Relaxed structures from a DFT study of O on C's site at the Si core of the basal 90° Shockley partial in SiC (P63mc)

They can include metastable forms and reference structures, such as a clean host or a free molecule. Learned potentials proposed many of the starting structures, and made any amorphous part.

The defect in the dipole's cell (C447OSi448, charge +2), relaxed in r2SCAN:
896
Lattice="19.5527 -20.1928 -1.5565 17.7566 20.1928 1.5522 0 0 12.3107" pbc="T T T"
Si 8.973 -2.385 -0.185
C 8.888 -5.503 -0.063
C 17.582 -17.96 -0.015
Si 19.378 -17.338 -0.01
C 19.458 -15.447 -0.011
Si 15.953 -14.779 -0.012
Si 21.248 -14.824 -0.012
C 15.975 -12.895 -0.012
C 21.285 -12.921 -0.014
Si 14.211 -12.264 -0.012
Si 19.515 -12.286 -0.012
Si 24.853 -12.316 -0.02
C 14.205 -10.395 -0.013
C 19.52 -10.395 -0.012
C 24.864 -10.401 -0.015
Si 12.429 -9.783 -0.014
Si 17.742 -9.762 -0.011
Si 23.079 -9.765 -0.013
Si 28.433 -9.77 -0.017
C 12.41 -7.913 -0.019
C 17.718 -7.871 -0.01
C 23.068 -7.853 -0.01
C 28.439 -7.831 -0.011
Si 8.881 -7.35 -0.035
Si 14.169 -7.278 -0.012
Si 19.485 -7.243 -0.01
Si 24.845 -7.223 -0.013
Si 30.233 -7.213 -0.017
C 14.128 -5.403 -0.009
C 19.432 -5.352 -0.007
C 24.809 -5.307 -0.008
C 30.252 -5.279 -0.021
Si 10.642 -4.885 -0.019
Si 5.407 -4.812 -0.021
Si 15.87 -4.746 -0.006
Si 21.192 -4.712 -0.01
Si 26.587 -4.694 -0.012
Si 32.079 -4.684 -0.013
C 10.651 -3.054 -0.009
C 5.488 -2.926 -0.019
C 15.772 -2.856 0.001
C 21.082 -2.815 -0.011
C 32.135 -2.769 -0.013
C 26.521 -2.74 0.04
Si 13.986 -2.252 0.003
Si 3.789 -2.238 0.01
Si 19.258 -2.199 -0.005
Si 24.608 -2.132 0.007
Si 30.352 -2.092 -0.041
C 13.786 -0.365 0.028
C 19.061 -0.314 -0.002
C 36.007 -0.301 -0.006
C 4.053 -0.346 0.07
Si 5.933 0.243 0.122
Si 11.991 0.23 0.071
Si 27.214 0.547 0.384
Si 9.406 0.204 1.202
C 8.07 -3.027 1.362
C 8.969 2.096 1.413
C 20.233 -17.979 1.532
C 22.122 -15.466 1.529
C 16.811 -15.426 1.527
Si 23.923 -14.854 1.521
Si 18.592 -14.804 1.527
C 13.329 -12.872 1.528
C 18.625 -12.909 1.527
C 23.954 -12.941 1.521
Si 16.861 -12.274 1.527
Si 22.179 -12.299 1.525
C 11.549 -10.405 1.526
C 16.86 -10.393 1.527
C 22.189 -10.398 1.527
C 27.539 -10.41 1.521
Si 9.772 -9.802 1.524
Si 15.085 -9.77 1.527
Si 20.406 -9.764 1.528
Si 25.758 -9.766 1.524
C 9.763 -7.941 1.511
C 15.061 -7.889 1.526
C 20.387 -7.864 1.53
C 25.757 -7.836 1.528
Si 11.527 -7.321 1.526
Si 16.821 -7.254 1.529
Si 22.159 -7.235 1.529
Si 27.544 -7.212 1.532
C 6.254 -5.456 1.516
C 11.507 -5.461 1.529
C 16.77 -5.369 1.532
C 22.111 -5.337 1.531
C 27.54 -5.255 1.542
Si 8.027 -4.876 1.457
Si 13.239 -4.784 1.53
Si 18.521 -4.726 1.532
Si 23.875 -4.692 1.532
Si 29.386 -4.677 1.53
C 2.885 -2.871 1.541
C 13.166 -2.894 1.542
C 18.411 -2.833 1.535
C 23.766 -2.794 1.535
C 29.389 -2.709 1.53
Si 6.371 -2.358 1.526
Si 11.394 -2.309 1.526
Si 16.606 -2.215 1.542
Si 21.921 -2.18 1.534
Si 33.11 -2.167 1.524
C 21.7 -0.298 1.531
C 33.352 -0.273 1.498
Si 19.892 0.328 1.54
Si 35.168 0.344 1.523
Si 25.109 0.5 1.454
Si 30.027 0.509 1.519
C 19.731 2.219 1.543
Si 5.185 2.795 1.544
Si 10.754 2.757 1.515
Si 16.155 2.823 1.546
Si 21.471 2.866 1.542
Si 31.894 2.934 1.543
C 5.25 4.697 1.535
C 10.69 4.661 1.53
C 16.07 4.713 1.543
C 21.401 4.747 1.546
C 31.933 4.803 1.543
Si 7.059 5.305 1.508
Si 12.471 5.315 1.539
Si 17.839 5.356 1.543
Si 28.432 5.472 1.547
C 7.078 7.229 1.526
C 12.445 7.228 1.54
C 17.8 7.251 1.543
C 23.122 7.279 1.548
C 28.428 7.328 1.543
Si 10.656 7.851 1.537
Si 16.014 7.87 1.543
Si 21.342 7.887 1.545
Si 26.652 7.922 1.548
C 10.658 9.774 1.541
C 16.006 9.766 1.543
C 21.329 9.764 1.543
C 26.644 9.778 1.538
Si 14.23 10.402 1.543
Si 19.558 10.396 1.543
Si 24.866 10.385 1.54
C 14.249 12.313 1.546
C 19.57 12.287 1.544
C 24.864 12.251 1.535
Si 16.04 12.93 1.546
Si 21.347 12.899 1.542
C 16.091 14.827 1.548
C 21.387 14.78 1.543
Si 17.891 15.45 1.549
Si 27.527 -2.533 1.563
C 11.156 -0.419 1.592
C 1.343 -0.316 1.55
C 16.394 -0.33 1.559
Si 3.154 0.302 1.567
Si 14.57 0.286 1.583
C 3.355 2.194 1.55
C 14.385 2.179 1.55
C 30.115 2.345 1.556
C 24.941 2.357 1.556
Si 26.671 3.003 1.604
C 26.674 4.845 1.574
Si 23.148 5.403 1.552
C 17.999 17.348 1.555
Si 16.254 17.997 1.551
O 28.318 0.061 1.728
C 6.744 -0.523 1.757
C 8.276 -0.526 2.471
Si 8.806 -2.357 2.905
Si 8.881 -7.337 3.046
C 8.876 -5.479 3.02
Si 10.615 -4.829 3.05
C 24.4 -0.254 3.019
C 30.797 -0.229 3.002
Si 32.575 0.376 3.049
Si 7.944 2.718 2.971
C 7.956 4.642 3.026
C 17.578 -17.961 3.066
Si 19.374 -17.338 3.069
C 19.455 -15.446 3.067
Si 15.959 -14.772 3.067
Si 21.245 -14.823 3.066
C 15.98 -12.891 3.067
C 21.283 -12.921 3.064
Si 14.213 -12.267 3.069
Si 19.513 -12.287 3.066
Si 24.855 -12.317 3.057
C 14.207 -10.398 3.067
C 19.519 -10.395 3.067
C 24.865 -10.402 3.063
Si 12.432 -9.788 3.065
Si 17.741 -9.764 3.067
Si 23.08 -9.765 3.066
Si 28.432 -9.769 3.063
C 12.417 -7.923 3.06
C 17.717 -7.872 3.068
C 23.07 -7.851 3.068
C 28.439 -7.83 3.072
Si 14.171 -7.279 3.063
Si 19.484 -7.243 3.069
Si 24.847 -7.221 3.07
Si 30.233 -7.213 3.073
C 14.131 -5.404 3.065
C 19.43 -5.353 3.071
C 24.814 -5.304 3.072
C 30.254 -5.279 3.08
Si 5.408 -4.818 3.065
Si 15.87 -4.744 3.071
Si 21.19 -4.713 3.072
Si 26.59 -4.684 3.102
Si 32.086 -4.692 3.072
C 5.494 -2.94 3.072
C 10.573 -2.935 3.056
C 15.769 -2.851 3.079
C 21.075 -2.819 3.073
C 32.155 -2.79 3.07
C 26.535 -2.711 3.094
Si 3.784 -2.248 3.08
Si 13.977 -2.245 3.086
Si 19.255 -2.2 3.076
Si 24.637 -2.134 3.052
Si 30.391 -2.099 3.076
C 13.701 -0.364 3.14
C 3.971 -0.35 3.109
C 19.049 -0.315 3.074
C 35.996 -0.299 3.073
Si 5.767 0.24 3.146
Si 0.507 0.323 3.092
Si 17.246 0.313 3.086
Si 22.539 0.358 3.055
C 6.07 2.131 3.067
C 11.664 2.121 3.086
C 17.074 2.205 3.083
C 22.363 2.243 3.082
C 32.718 2.266 3.075
Si 2.492 2.831 3.092
Si 13.455 2.783 3.09
Si 18.826 2.844 3.08
Si 24.077 2.923 3.102
Si 34.499 2.88 3.077
Si 29.303 3.036 3.099
C 13.379 4.682 3.08
C 18.744 4.73 3.082
C 24.038 4.792 3.099
C 29.307 4.869 3.084
Si 9.761 5.277 3.064
Si 15.159 5.336 3.083
Si 20.501 5.374 3.083
Si 25.784 5.45 3.107
Si 31.082 5.456 3.083
C 9.759 7.208 3.074
C 15.123 7.24 3.082
C 20.465 7.261 3.083
C 25.773 7.311 3.09
Si 7.979 7.857 3.068
Si 13.334 7.86 3.081
Si 18.684 7.879 3.082
Si 23.994 7.906 3.086
Si 29.313 7.929 3.083
C 13.331 9.77 3.082
C 18.672 9.765 3.082
C 23.983 9.769 3.08
Si 11.554 10.416 3.08
Si 16.899 10.399 3.082
Si 22.21 10.391 3.081
C 11.565 12.347 3.083
C 16.917 12.299 3.084
C 22.216 12.27 3.08
Si 18.7 12.918 3.084
Si 23.989 12.87 3.074
Si 13.367 12.952 3.083
C 18.75 14.809 3.086
C 13.404 14.859 3.083
Si 20.538 15.427 3.084
Si 15.221 15.47 3.086
C 15.316 17.371 3.087
Si 18.91 17.98 3.094
Si 11.82 0.221 3.188
C 27.545 2.391 3.15
Si 27.922 0.652 3.555
Si 8.339 0.213 4.293
C 8.056 -3.006 4.496
Si 30.011 0.56 4.493
C 8.797 2.082 4.502
C 20.232 -17.977 4.606
C 22.121 -15.464 4.603
C 16.808 -15.43 4.606
Si 23.922 -14.852 4.596
Si 18.59 -14.806 4.607
C 13.325 -12.883 4.607
C 18.624 -12.911 4.606
C 23.954 -12.939 4.596
Si 16.86 -12.276 4.607
Si 22.179 -12.298 4.602
C 11.55 -10.406 4.604
C 16.86 -10.394 4.607
C 22.189 -10.396 4.605
C 27.538 -10.411 4.598
Si 9.772 -9.804 4.599
Si 15.085 -9.769 4.605
Si 20.407 -9.763 4.606
Si 25.758 -9.763 4.603
C 9.764 -7.943 4.584
C 15.061 -7.887 4.604
C 20.389 -7.861 4.607
C 25.757 -7.835 4.608
Si 11.526 -7.318 4.59
Si 16.821 -7.253 4.607
Si 22.162 -7.23 4.608
Si 27.54 -7.197 4.616
C 6.255 -5.462 4.597
C 11.505 -5.456 4.582
C 16.769 -5.369 4.61
C 22.118 -5.33 4.61
C 27.53 -5.252 4.629
Si 8.019 -4.867 4.556
Si 13.245 -4.795 4.604
Si 18.52 -4.726 4.611
Si 23.887 -4.681 4.615
Si 29.336 -4.612 4.611
C 2.887 -2.865 4.62
C 13.18 -2.916 4.614
C 18.41 -2.833 4.615
C 23.798 -2.777 4.605
C 29.327 -2.624 4.603
Si 11.413 -2.362 4.626
Si 6.375 -2.299 4.609
Si 16.607 -2.215 4.618
Si 21.934 -2.177 4.608
Si 33.121 -2.17 4.607
C 1.357 -0.316 4.64
C 16.408 -0.33 4.625
C 21.693 -0.296 4.585
C 33.351 -0.277 4.602
Si 14.595 0.288 4.641
Si 19.887 0.328 4.605
Si 35.163 0.343 4.615
Si 25.106 0.386 4.607
C 3.369 2.188 4.634
C 14.401 2.182 4.624
C 19.725 2.219 4.618
C 24.967 2.279 4.633
C 30.155 2.404 4.622
Si 10.685 2.684 4.599
Si 5.205 2.781 4.627
Si 16.163 2.826 4.622
Si 21.464 2.866 4.619
Si 31.91 2.954 4.62
C 10.657 4.62 4.61
C 5.258 4.687 4.615
C 16.075 4.715 4.62
C 21.398 4.748 4.622
C 26.668 4.838 4.649
C 31.947 4.818 4.619
Si 7.066 5.291 4.587
Si 12.454 5.295 4.616
Si 17.842 5.357 4.621
Si 23.143 5.414 4.627
Si 28.43 5.462 4.635
C 7.081 7.221 4.604
C 12.437 7.217 4.617
C 17.801 7.252 4.621
C 23.118 7.286 4.624
C 28.428 7.323 4.624
Si 10.654 7.851 4.614
Si 16.015 7.871 4.62
Si 21.34 7.89 4.622
Si 26.652 7.921 4.627
C 10.657 9.774 4.617
C 16.007 9.767 4.62
C 21.328 9.765 4.62
C 26.643 9.776 4.616
Si 14.23 10.405 4.62
Si 19.557 10.396 4.621
Si 24.867 10.387 4.618
C 14.248 12.316 4.621
C 19.57 12.286 4.622
C 24.866 12.255 4.612
Si 16.041 12.931 4.622
Si 21.346 12.898 4.62
C 16.091 14.828 4.624
C 21.386 14.779 4.621
Si 17.891 15.452 4.625
C 17.997 17.351 4.631
Si 16.25 17.998 4.628
Si 27.394 -2.075 4.673
C 6.593 -0.403 4.688
Si 3.181 0.298 4.666
Si 26.665 2.99 4.686
C 11.025 -0.533 4.837
C 26.892 -0.242 4.761
C 9.483 -0.554 5.513
Si 8.973 -2.385 5.97
C 17.583 -17.962 6.141
Si 19.377 -17.339 6.146
C 19.458 -15.448 6.145
Si 15.946 -14.788 6.144
Si 21.248 -14.824 6.144
C 15.972 -12.901 6.144
C 21.284 -12.921 6.142
Si 14.209 -12.267 6.144
Si 19.514 -12.287 6.143
Si 24.854 -12.315 6.135
C 14.205 -10.397 6.143
C 19.52 -10.395 6.144
C 24.864 -10.401 6.141
Si 12.429 -9.784 6.142
Si 17.742 -9.763 6.144
Si 23.082 -9.761 6.143
Si 28.433 -9.769 6.139
C 12.41 -7.913 6.137
C 17.718 -7.871 6.145
C 23.073 -7.847 6.146
C 28.441 -7.834 6.146
Si 8.881 -7.351 6.12
Si 14.169 -7.278 6.143
Si 19.485 -7.242 6.146
Si 24.852 -7.207 6.148
Si 30.233 -7.211 6.137
C 8.887 -5.503 6.092
C 14.128 -5.403 6.147
C 19.432 -5.351 6.149
C 30.255 -5.287 6.131
Si 10.642 -4.885 6.136
Si 5.407 -4.812 6.134
Si 15.87 -4.746 6.149
Si 21.193 -4.71 6.149
Si 32.081 -4.69 6.142
C 10.651 -3.054 6.147
C 5.488 -2.926 6.136
C 21.083 -2.813 6.149
C 32.157 -2.781 6.136
Si 30.377 -2.109 6.13
C 24.237 -0.269 6.109
C 36.007 -0.301 6.147
C 30.645 -0.215 6.081
Si 22.487 0.349 6.134
Si 32.51 0.381 6.128
C 11.691 2.122 6.142
Si 7.955 2.721 6.09
C 7.96 4.645 6.125
Si 9.761 5.281 6.144
Si 7.979 7.858 6.146
C 24.825 -5.29 6.152
Si 26.61 -4.626 6.189
C 15.772 -2.855 6.157
C 26.563 -2.684 6.236
Si 13.986 -2.252 6.159
Si 3.788 -2.238 6.165
Si 19.259 -2.198 6.153
Si 24.633 -2.123 6.169
C 13.786 -0.364 6.184
C 4.053 -0.346 6.226
C 19.06 -0.313 6.157
Si 11.991 0.23 6.227
Si 0.501 0.324 6.166
Si 17.241 0.312 6.169
C 6.1 2.14 6.183
C 17.072 2.204 6.164
C 22.352 2.242 6.154
C 32.704 2.262 6.156
C 27.525 2.354 6.222
Si 2.489 2.834 6.167
Si 13.467 2.795 6.154
Si 18.827 2.842 6.161
Si 24.067 2.934 6.158
Si 34.492 2.875 6.159
Si 29.278 2.962 6.18
C 13.384 4.689 6.156
C 18.745 4.728 6.161
C 24.034 4.799 6.16
C 29.299 4.827 6.169
Si 15.162 5.339 6.157
Si 20.503 5.373 6.162
Si 25.783 5.448 6.184
Si 31.07 5.437 6.161
C 9.76 7.211 6.151
C 15.125 7.241 6.158
C 20.466 7.26 6.161
C 25.772 7.31 6.168
Si 13.335 7.859 6.155
Si 18.684 7.878 6.161
Si 23.994 7.904 6.163
Si 29.313 7.929 6.161
C 13.333 9.768 6.157
C 18.672 9.765 6.16
C 23.983 9.769 6.157
Si 11.556 10.412 6.157
Si 16.899 10.399 6.16
Si 22.21 10.39 6.159
C 11.571 12.337 6.16
C 16.916 12.299 6.161
C 22.216 12.269 6.158
Si 13.369 12.949 6.161
Si 18.699 12.919 6.161
Si 23.99 12.867 6.153
C 18.75 14.81 6.163
C 13.411 14.854 6.163
Si 20.538 15.43 6.163
Si 15.224 15.468 6.164
C 15.324 17.368 6.165
Si 18.912 17.981 6.174
Si 5.933 0.243 6.278
Si 27.177 0.543 6.522
Si 9.406 0.204 7.357
C 8.07 -3.027 7.518
Si 8.027 -4.876 7.612
Si 25.083 0.531 7.557
C 8.969 2.096 7.568
C 20.233 -17.979 7.688
C 22.122 -15.466 7.684
C 16.81 -15.429 7.682
Si 23.923 -14.853 7.676
Si 18.59 -14.805 7.682
C 13.328 -12.877 7.683
C 18.625 -12.91 7.682
C 23.954 -12.941 7.676
Si 16.86 -12.276 7.681
Si 22.18 -12.298 7.68
C 11.549 -10.406 7.682
C 16.86 -10.395 7.682
C 22.19 -10.396 7.682
C 27.539 -10.411 7.676
Si 9.772 -9.803 7.679
Si 15.085 -9.771 7.682
Si 20.407 -9.763 7.683
Si 25.759 -9.762 7.679
C 9.763 -7.941 7.667
C 15.061 -7.89 7.681
C 20.389 -7.862 7.685
C 25.76 -7.835 7.684
Si 11.527 -7.321 7.681
Si 16.821 -7.254 7.684
Si 22.162 -7.23 7.685
Si 27.545 -7.197 7.687
C 6.254 -5.456 7.671
C 11.507 -5.461 7.684
C 16.769 -5.369 7.687
C 22.115 -5.333 7.687
C 27.554 -5.27 7.698
Si 13.239 -4.784 7.685
Si 18.521 -4.726 7.688
Si 23.884 -4.682 7.689
Si 29.381 -4.66 7.685
C 2.884 -2.871 7.696
C 13.166 -2.894 7.697
C 18.41 -2.832 7.692
C 23.776 -2.785 7.694
C 29.451 -2.758 7.685
Si 6.371 -2.358 7.681
Si 11.394 -2.309 7.681
Si 16.606 -2.215 7.698
Si 21.934 -2.178 7.691
Si 33.118 -2.172 7.681
C 11.156 -0.419 7.748
C 1.341 -0.316 7.706
C 16.395 -0.33 7.716
C 21.705 -0.295 7.694
C 33.361 -0.278 7.655
Si 3.153 0.302 7.722
Si 14.57 0.286 7.74
Si 19.896 0.329 7.7
Si 35.167 0.341 7.679
Si 29.931 0.403 7.68
C 3.354 2.194 7.706
C 14.385 2.179 7.706
C 19.731 2.219 7.7
C 30.089 2.293 7.713
C 24.922 2.378 7.707
Si 5.185 2.795 7.699
Si 10.754 2.757 7.67
Si 16.156 2.823 7.702
Si 21.472 2.865 7.698
Si 31.867 2.904 7.699
C 5.25 4.697 7.69
C 10.69 4.661 7.686
C 16.071 4.713 7.698
C 21.402 4.747 7.702
C 26.671 4.846 7.729
C 31.925 4.785 7.698
Si 7.059 5.305 7.663
Si 12.471 5.315 7.694
Si 17.84 5.356 7.699
Si 23.149 5.404 7.708
Si 28.43 5.468 7.704
C 7.078 7.229 7.681
C 12.445 7.228 7.695
C 17.8 7.251 7.699
C 23.122 7.28 7.704
C 28.428 7.326 7.698
Si 10.656 7.851 7.692
Si 16.014 7.87 7.698
Si 21.343 7.887 7.701
Si 26.652 7.921 7.704
C 10.658 9.773 7.695
C 16.007 9.766 7.699
C 21.329 9.764 7.698
C 26.644 9.778 7.694
Si 14.23 10.402 7.698
Si 19.558 10.396 7.699
Si 24.866 10.385 7.696
C 14.248 12.312 7.7
C 19.57 12.287 7.699
C 24.864 12.25 7.69
Si 16.04 12.93 7.7
Si 21.346 12.899 7.697
C 16.091 14.826 7.702
C 21.387 14.78 7.698
Si 17.891 15.45 7.703
C 17.999 17.347 7.709
Si 16.254 17.996 7.705
Si 27.661 -2.097 7.756
Si 26.667 2.996 7.758
C 6.744 -0.523 7.913
C 28.156 -0.24 7.887
C 8.276 -0.526 8.626
Si 8.806 -2.357 9.061
Si 7.944 2.718 9.126
C 17.578 -17.961 9.22
Si 19.374 -17.338 9.223
C 19.455 -15.446 9.221
Si 15.958 -14.772 9.221
Si 21.245 -14.823 9.22
C 15.979 -12.892 9.222
C 21.283 -12.921 9.219
Si 14.212 -12.268 9.222
Si 19.513 -12.286 9.221
Si 24.856 -12.317 9.212
C 14.207 -10.399 9.222
C 19.52 -10.395 9.221
C 24.866 -10.402 9.217
Si 12.432 -9.788 9.219
Si 17.741 -9.764 9.221
Si 23.082 -9.762 9.22
Si 28.433 -9.769 9.217
C 12.417 -7.923 9.215
C 17.717 -7.872 9.223
C 23.074 -7.848 9.223
C 28.441 -7.836 9.224
Si 8.881 -7.337 9.201
Si 14.171 -7.279 9.218
Si 19.484 -7.243 9.223
Si 24.853 -7.21 9.221
Si 30.233 -7.212 9.228
C 8.876 -5.479 9.175
C 14.131 -5.404 9.22
C 19.431 -5.353 9.226
C 24.828 -5.293 9.223
C 30.258 -5.289 9.237
Si 5.408 -4.818 9.22
Si 10.615 -4.829 9.205
Si 15.87 -4.744 9.226
Si 21.191 -4.712 9.225
Si 32.087 -4.697 9.227
Si 26.614 -4.632 9.22
C 5.493 -2.94 9.228
C 10.573 -2.935 9.212
C 15.769 -2.852 9.234
C 21.078 -2.818 9.227
C 32.176 -2.799 9.233
C 26.574 -2.693 9.229
Si 3.783 -2.248 9.235
Si 13.977 -2.246 9.241
Si 19.258 -2.2 9.231
Si 24.683 -2.129 9.2
Si 30.415 -2.111 9.217
C 19.055 -0.315 9.233
C 35.996 -0.3 9.231
C 24.445 -0.243 9.167
C 30.823 -0.246 9.169
Si 0.506 0.323 9.249
Si 17.249 0.313 9.244
Si 22.564 0.361 9.212
Si 32.569 0.369 9.203
C 6.07 2.131 9.222
C 11.664 2.121 9.242
C 17.076 2.205 9.239
C 22.365 2.243 9.24
C 32.715 2.26 9.23
Si 2.492 2.83 9.247
Si 13.455 2.783 9.245
Si 18.828 2.844 9.237
Si 34.494 2.877 9.23
Si 29.284 3.012 9.244
C 7.956 4.642 9.181
C 13.379 4.682 9.236
C 18.745 4.73 9.238
C 29.304 4.857 9.237
Si 9.761 5.277 9.22
Si 15.159 5.336 9.238
Si 20.503 5.373 9.24
Si 31.076 5.447 9.235
C 9.759 7.208 9.229
C 15.123 7.24 9.237
C 20.466 7.26 9.239
C 25.773 7.309 9.247
Si 7.979 7.858 9.224
Si 13.335 7.86 9.236
Si 18.684 7.878 9.238
Si 23.995 7.904 9.242
Si 29.313 7.927 9.237
C 13.332 9.769 9.237
C 18.672 9.765 9.237
C 23.984 9.768 9.236
Si 11.554 10.416 9.235
Si 16.899 10.4 9.237
Si 22.211 10.39 9.236
C 11.566 12.345 9.238
C 16.916 12.299 9.239
C 22.216 12.27 9.235
Si 18.699 12.918 9.239
Si 23.989 12.869 9.229
Si 13.366 12.95 9.238
C 18.75 14.809 9.241
C 13.407 14.854 9.239
Si 20.538 15.427 9.239
Si 15.221 15.468 9.241
C 15.323 17.368 9.242
Si 18.909 17.98 9.249
C 13.7 -0.364 9.296
C 3.971 -0.35 9.265
Si 5.766 0.24 9.301
Si 11.82 0.221 9.343
C 27.534 2.377 9.305
Si 24.078 2.928 9.258
C 24.039 4.795 9.258
Si 25.787 5.446 9.264
Si 27.888 0.569 9.593
Si 8.339 0.213 10.448
Si 29.977 0.561 10.609
C 9.764 -7.943 10.739
Si 11.526 -7.318 10.745
C 11.505 -5.456 10.737
Si 8.019 -4.867 10.711
C 8.056 -3.006 10.651
C 21.716 -0.296 10.745
C 8.797 2.082 10.658
Si 7.066 5.291 10.742
C 20.232 -17.977 10.762
C 22.121 -15.464 10.758
C 16.809 -15.428 10.76
Si 23.922 -14.852 10.751
Si 18.591 -14.805 10.761
C 13.325 -12.881 10.762
C 18.625 -12.91 10.76
C 23.954 -12.94 10.751
Si 16.861 -12.273 10.761
Si 22.179 -12.298 10.757
C 11.55 -10.405 10.758
C 16.86 -10.393 10.761
C 22.189 -10.397 10.758
C 27.539 -10.411 10.753
Si 9.773 -9.803 10.754
Si 15.085 -9.768 10.76
Si 20.407 -9.763 10.76
Si 25.758 -9.765 10.756
C 15.06 -7.887 10.759
C 20.389 -7.861 10.762
C 25.757 -7.837 10.761
Si 16.821 -7.254 10.761
Si 22.163 -7.23 10.761
Si 27.541 -7.201 10.759
C 6.255 -5.462 10.752
C 16.769 -5.369 10.765
C 22.118 -5.33 10.763
C 27.532 -5.261 10.767
Si 13.245 -4.795 10.759
Si 18.52 -4.727 10.765
Si 23.888 -4.68 10.754
Si 29.337 -4.615 10.756
C 2.887 -2.865 10.776
C 13.18 -2.916 10.769
C 18.409 -2.834 10.769
C 23.803 -2.773 10.751
C 29.328 -2.632 10.756
Si 11.413 -2.362 10.782
Si 6.375 -2.299 10.764
Si 16.607 -2.216 10.773
Si 21.94 -2.178 10.758
Si 33.121 -2.17 10.763
Si 27.398 -2.086 10.81
C 6.593 -0.403 10.843
C 1.357 -0.317 10.796
C 16.408 -0.33 10.78
C 33.351 -0.277 10.763
Si 3.181 0.298 10.822
Si 14.595 0.288 10.796
Si 19.899 0.329 10.762
Si 35.163 0.343 10.773
Si 25.142 0.388 10.768
C 3.369 2.188 10.789
C 14.401 2.182 10.779
C 19.729 2.219 10.775
C 24.974 2.278 10.794
C 30.151 2.402 10.772
Si 10.685 2.684 10.754
Si 5.205 2.781 10.783
Si 16.163 2.826 10.777
Si 21.468 2.865 10.776
Si 26.679 2.976 10.828
Si 31.905 2.952 10.767
C 10.657 4.62 10.765
C 5.258 4.687 10.77
C 16.075 4.715 10.776
C 21.4 4.747 10.779
C 26.672 4.83 10.809
C 31.946 4.817 10.773
Si 12.454 5.295 10.771
Si 17.842 5.357 10.776
Si 23.144 5.413 10.786
Si 28.431 5.46 10.784
C 7.081 7.221 10.759
C 12.437 7.217 10.773
C 17.801 7.252 10.776
C 23.118 7.285 10.781
C 28.428 7.321 10.778
Si 10.654 7.851 10.769
Si 16.015 7.871 10.775
Si 21.341 7.89 10.778
Si 26.653 7.92 10.782
C 10.658 9.773 10.773
C 16.007 9.767 10.776
C 21.328 9.765 10.776
C 26.643 9.776 10.772
Si 14.23 10.405 10.775
Si 19.557 10.396 10.776
Si 24.868 10.387 10.773
C 14.248 12.315 10.778
C 19.569 12.286 10.777
C 24.866 12.255 10.767
Si 16.04 12.931 10.778
Si 21.345 12.898 10.775
C 16.09 14.828 10.78
C 21.386 14.779 10.776
Si 17.89 15.452 10.781
C 17.998 17.351 10.788
Si 16.25 17.996 10.785
C 11.024 -0.533 10.992
C 26.948 -0.248 10.989
C 9.482 -0.554 11.668
C 30.597 -0.196 12.241
Si 7.955 2.721 12.245
C 24.28 -0.263 12.283
Si 0.502 0.325 12.322
Si 17.241 0.312 12.322
Si 22.507 0.351 12.296
Si 32.511 0.391 12.277
C 6.101 2.14 12.338
C 11.691 2.122 12.297
C 17.072 2.204 12.319
C 22.36 2.242 12.313
C 32.705 2.27 12.308
Si 2.489 2.834 12.322
Si 13.467 2.795 12.309
Si 18.827 2.842 12.316
Si 24.077 2.926 12.315
Si 34.495 2.878 12.311
Si 29.288 2.975 12.319
C 7.96 4.645 12.28
C 13.384 4.689 12.311
C 18.745 4.728 12.316
C 24.038 4.793 12.319
C 29.299 4.832 12.322
Si 9.761 5.281 12.299
Si 15.161 5.339 12.312
Si 20.502 5.373 12.317
Si 25.785 5.447 12.336
Si 31.073 5.441 12.312
C 9.76 7.211 12.307
C 15.125 7.241 12.313
C 20.465 7.26 12.317
C 25.773 7.308 12.323
Si 7.979 7.857 12.301
Si 13.335 7.859 12.311
Si 18.684 7.878 12.316
Si 23.995 7.904 12.319
Si 29.313 7.93 12.314
C 13.333 9.768 12.313
C 18.672 9.765 12.315
C 23.984 9.769 12.313
Si 11.556 10.412 12.313
Si 16.899 10.399 12.315
Si 22.211 10.39 12.314
C 11.571 12.336 12.318
C 16.916 12.3 12.317
C 22.216 12.269 12.313
Si 13.368 12.949 12.319
Si 18.699 12.919 12.316
Si 23.99 12.867 12.308
C 18.75 14.81 12.319
C 13.41 14.854 12.323
Si 20.538 15.43 12.318
Si 15.223 15.468 12.321
C 15.323 17.368 12.326
Si 18.912 17.981 12.33
C 27.539 2.341 12.392
